Relaxed structures from a DFT study of these cases:
- Nb (Im-3m)
- pseudomorphic Nb on monolayer WSe2

They can include metastable forms and reference structures, such as a clean host or a free molecule. Learned potentials proposed many of the starting structures, and made any amorphous part.

Whole layers (NbSe2W, net moment 1.2 μB), relaxed in r2SCAN+rVV10:
4
Lattice="3.2994 0 0 1.6497 2.8574 0 0 0 25.3" pbc="T T F"
Se 1.65 0.953 1.87
W 0 0 3.497
Se 1.65 0.952 5.418
Nb 3.299 1.905 7.298

Whole layers (NbSe2W), relaxed in r2SCAN+rVV10:
4
Lattice="3.2994 0 0 1.6497 2.8574 0 0 0 25.3" pbc="T T F"
Se 1.65 0.952 1.995
W 0 0 3.655
Se 1.65 0.952 5.355
Nb 1.65 0.954 7.918

Whole layers (NbSe2W), relaxed in r2SCAN+rVV10:
4
Lattice="3.2994 0 0 1.6497 2.8574 0 0 0 25.3" pbc="T T F"
Se 1.442 0.833 2.051
W 4.742 2.738 3.698
Se 1.445 0.834 5.474
Nb 4.744 2.739 7.1

Whole layers (NbSe2W), relaxed in PBEsol:
4
Lattice="3.2707 0 0 1.6354 2.8325 0 0 0 25.0799" pbc="T T F"
Se 1.635 0.944 1.945
W 0 0 3.604
Se 1.635 0.944 5.383
Nb 0 0 7.015

Whole layers (NbSe2W), relaxed in rev-vdW-DF2:
4
Lattice="3.3045 0 0 1.6523 2.8618 0 0 0 25.3392" pbc="T T F"
Se 1.652 0.954 1.969
W 0 0 3.634
Se 1.652 0.954 5.434
Nb 0 0 7.087

Whole layers (Nb2Se2W, net moment 0.1 μB), relaxed in r2SCAN+rVV10:
5
Lattice="3.2994 0 0 1.6497 2.8574 0 0 0 25.3" pbc="T T F"
Se 1.65 0.953 1.977
W 0 0 3.641
Se 1.65 0.953 5.319
Nb 1.65 0.952 8.108
Nb 3.299 1.905 9.917

Whole layers (Nb2Se2W), relaxed in r2SCAN+rVV10:
5
Lattice="3.2994 0 0 1.6497 2.8574 0 0 0 25.3" pbc="T T F"
Se 1.65 0.95 1.989
W 1.65 2.855 3.651
Se 1.65 0.95 5.329
Nb 1.65 0.956 8.093
Nb 3.299 0.005 9.9

Whole layers (Nb2Se2W, net moment 0.4 μB), relaxed in r2SCAN+rVV10:
5
Lattice="3.2994 0 0 1.6497 2.8574 0 0 0 25.3" pbc="T T F"
Se 1.65 1.714 1.958
W 3.299 0.762 3.613
Se 1.65 1.714 5.342
Nb 3.299 0.761 7.363
Nb 1.65 1.716 9.226

Whole layers (Nb2Se2W, net moment 0.6 μB), relaxed in r2SCAN+rVV10:
5
Lattice="3.2994 0 0 1.6497 2.8574 0 0 0 25.3" pbc="T T F"
Se 1.65 1.714 1.945
W 3.299 0.762 3.604
Se 1.65 1.715 5.34
Nb 3.299 0.765 7.384
Nb 3.299 2.665 9.229

Whole layers (Nb2Se2W, net moment 0.6 μB), relaxed in r2SCAN+rVV10:
5
Lattice="3.2994 0 0 1.6497 2.8574 0 0 0 25.3" pbc="T T F"
Se 2.286 0.558 1.995
W 2.283 2.461 3.65
Se 2.288 0.559 5.393
Nb 2.337 2.493 7.327
Nb 3.178 1.073 9.337

Whole layers (Nb2Se2W), relaxed in PBEsol:
5
Lattice="3.2707 0 0 1.6354 2.8325 0 0 0 25.0799" pbc="T T F"
Se 1.614 0.932 1.901
W 4.884 2.82 3.567
Se 1.622 0.937 5.316
Nb 0.029 0.017 7.234
Nb 2.48 1.432 9.232

Whole layers (Nb2Se2W), relaxed in rev-vdW-DF2:
5
Lattice="3.3045 0 0 1.6523 2.8618 0 0 0 25.3392" pbc="T T F"
Se 1.625 0.938 1.922
W 4.928 2.845 3.595
Se 1.632 0.942 5.358
Nb 0.035 0.02 7.322
Nb 2.52 1.455 9.317

Whole layers (Nb3Se2W, net moment 0.5 μB), relaxed in r2SCAN+rVV10:
6
Lattice="3.2994 0 0 1.6497 2.8574 0 0 0 25.3" pbc="T T F"
Se 1.932 1.401 2.008
W 0.282 0.451 3.659
Se 1.932 1.411 5.409
Nb 0.282 0.447 7.205
Nb 1.932 0.511 9.381
Nb 3.581 0.567 11.387

Whole layers (Nb3Se2W, net moment 0.7 μB), relaxed in r2SCAN+rVV10:
6
Lattice="3.2994 0 0 1.6497 2.8574 0 0 0 25.3" pbc="T T F"
Se 1.65 0.952 1.959
W 0 0 3.612
Se 1.65 0.952 5.348
Nb 0 0 7.155
Nb 1.65 0.953 9.272
Nb 3.299 1.905 11.194

Whole layers (Nb3Se2W, net moment 0.9 μB), relaxed in r2SCAN+rVV10:
6
Lattice="3.2994 0 0 1.6497 2.8574 0 0 0 25.3" pbc="T T F"
Se 1.65 0.953 1.957
W 0 0 3.61
Se 1.65 0.953 5.352
Nb 0 0 7.153
Nb 1.65 0.953 9.285
Nb 0 0 11.181

Whole layers (Nb3Se2W, net moment 0.8 μB), relaxed in r2SCAN+rVV10:
6
Lattice="3.2994 0 0 1.6497 2.8574 0 0 0 25.3" pbc="T T F"
Se 1.65 0.953 1.953
W 0 0 3.606
Se 1.65 0.953 5.349
Nb 0 0 7.166
Nb 3.299 1.905 9.281
Nb 0 0 11.186

Whole layers (Nb3Se2W, net moment 0.9 μB), relaxed in r2SCAN+rVV10:
6
Lattice="3.2994 0 0 1.6497 2.8574 0 0 0 25.3" pbc="T T F"
Se 1.65 0.953 1.953
W 0 0 3.607
Se 1.65 0.953 5.351
Nb 0 0 7.179
Nb 3.299 1.905 9.264
Nb 1.65 0.952 11.188

Whole layers (Nb3Se2W, net moment 0.5 μB), relaxed in r2SCAN+rVV10:
6
Lattice="3.2994 0 0 1.6497 2.8574 0 0 0 25.3" pbc="T T F"
Se 1.954 1.128 1.957
W 0.302 0.174 3.607
Se 1.944 1.123 5.358
Nb 0.304 0.176 7.154
Nb 2.722 1.572 9.33
Nb 0.197 0.114 11.336

Whole layers (Nb3Se2W, net moment 0.6 μB), relaxed in r2SCAN+rVV10:
6
Lattice="3.2994 0 0 1.6497 2.8574 0 0 0 25.3" pbc="T T F"
Se 1.65 0.948 1.979
W 1.65 2.853 3.642
Se 1.65 0.947 5.327
Nb 1.65 0.955 8.023
Nb 3.299 0.007 10.029
Nb 1.65 0.963 11.98

Whole layers (Nb3Se2W, net moment 1.8 μB), relaxed in r2SCAN+rVV10:
6
Lattice="3.2994 0 0 1.6497 2.8574 0 0 0 25.3" pbc="T T F"
Se 1.65 0.953 1.972
W 3.299 0.001 3.636
Se 1.65 0.953 5.32
Nb 1.65 0.953 8.031
Nb 3.299 0.001 10.038
Nb 3.299 1.908 11.984

Whole layers (Nb3Se2W, net moment 1.9 μB), relaxed in r2SCAN+rVV10:
6
Lattice="3.2994 0 0 1.6497 2.8574 0 0 0 25.3" pbc="T T F"
Se 1.65 0.952 1.971
W 0 0 3.634
Se 1.65 0.953 5.319
Nb 1.65 0.953 8.037
Nb 3.299 1.906 10.047
Nb 0 0 11.992

Whole layers (Nb3Se2W, net moment 0.3 μB), relaxed in r2SCAN+rVV10:
6
Lattice="3.2994 0 0 1.6497 2.8574 0 0 0 25.3" pbc="T T F"
Se 1.65 0.954 1.969
W 3.299 0.001 3.631
Se 1.65 0.954 5.318
Nb 1.65 0.955 8.025
Nb 3.299 1.904 10.048
Nb 1.65 0.947 12.008

Whole layers (Nb3Se2W, net moment 1.5 μB), relaxed in r2SCAN+rVV10:
6
Lattice="3.2994 0 0 1.6497 2.8574 0 0 0 25.3" pbc="T T F"
Se 1.369 0.793 1.971
W 4.669 2.698 3.634
Se 1.369 0.793 5.32
Nb 1.382 0.797 8.033
Nb 3.846 2.219 10.113
Nb 1.387 0.797 12.128

Whole layers (Nb3Se2W), relaxed in PBEsol:
6
Lattice="3.2707 0 0 1.6354 2.8325 0 0 0 25.0799" pbc="T T F"
Se 1.54 0.889 1.928
W 4.808 2.776 3.591
Se 1.529 0.883 5.343
Nb 4.807 2.775 7.129
Nb 2.289 1.322 9.303
Nb 4.694 2.711 11.285

Whole layers (Nb3Se2W), relaxed in rev-vdW-DF2:
6
Lattice="3.3045 0 0 1.6523 2.8618 0 0 0 25.3392" pbc="T T F"
Se 1.556 0.898 1.958
W 4.859 2.805 3.627
Se 1.546 0.892 5.395
Nb 4.859 2.805 7.207
Nb 2.312 1.335 9.384
Nb 4.74 2.737 11.378
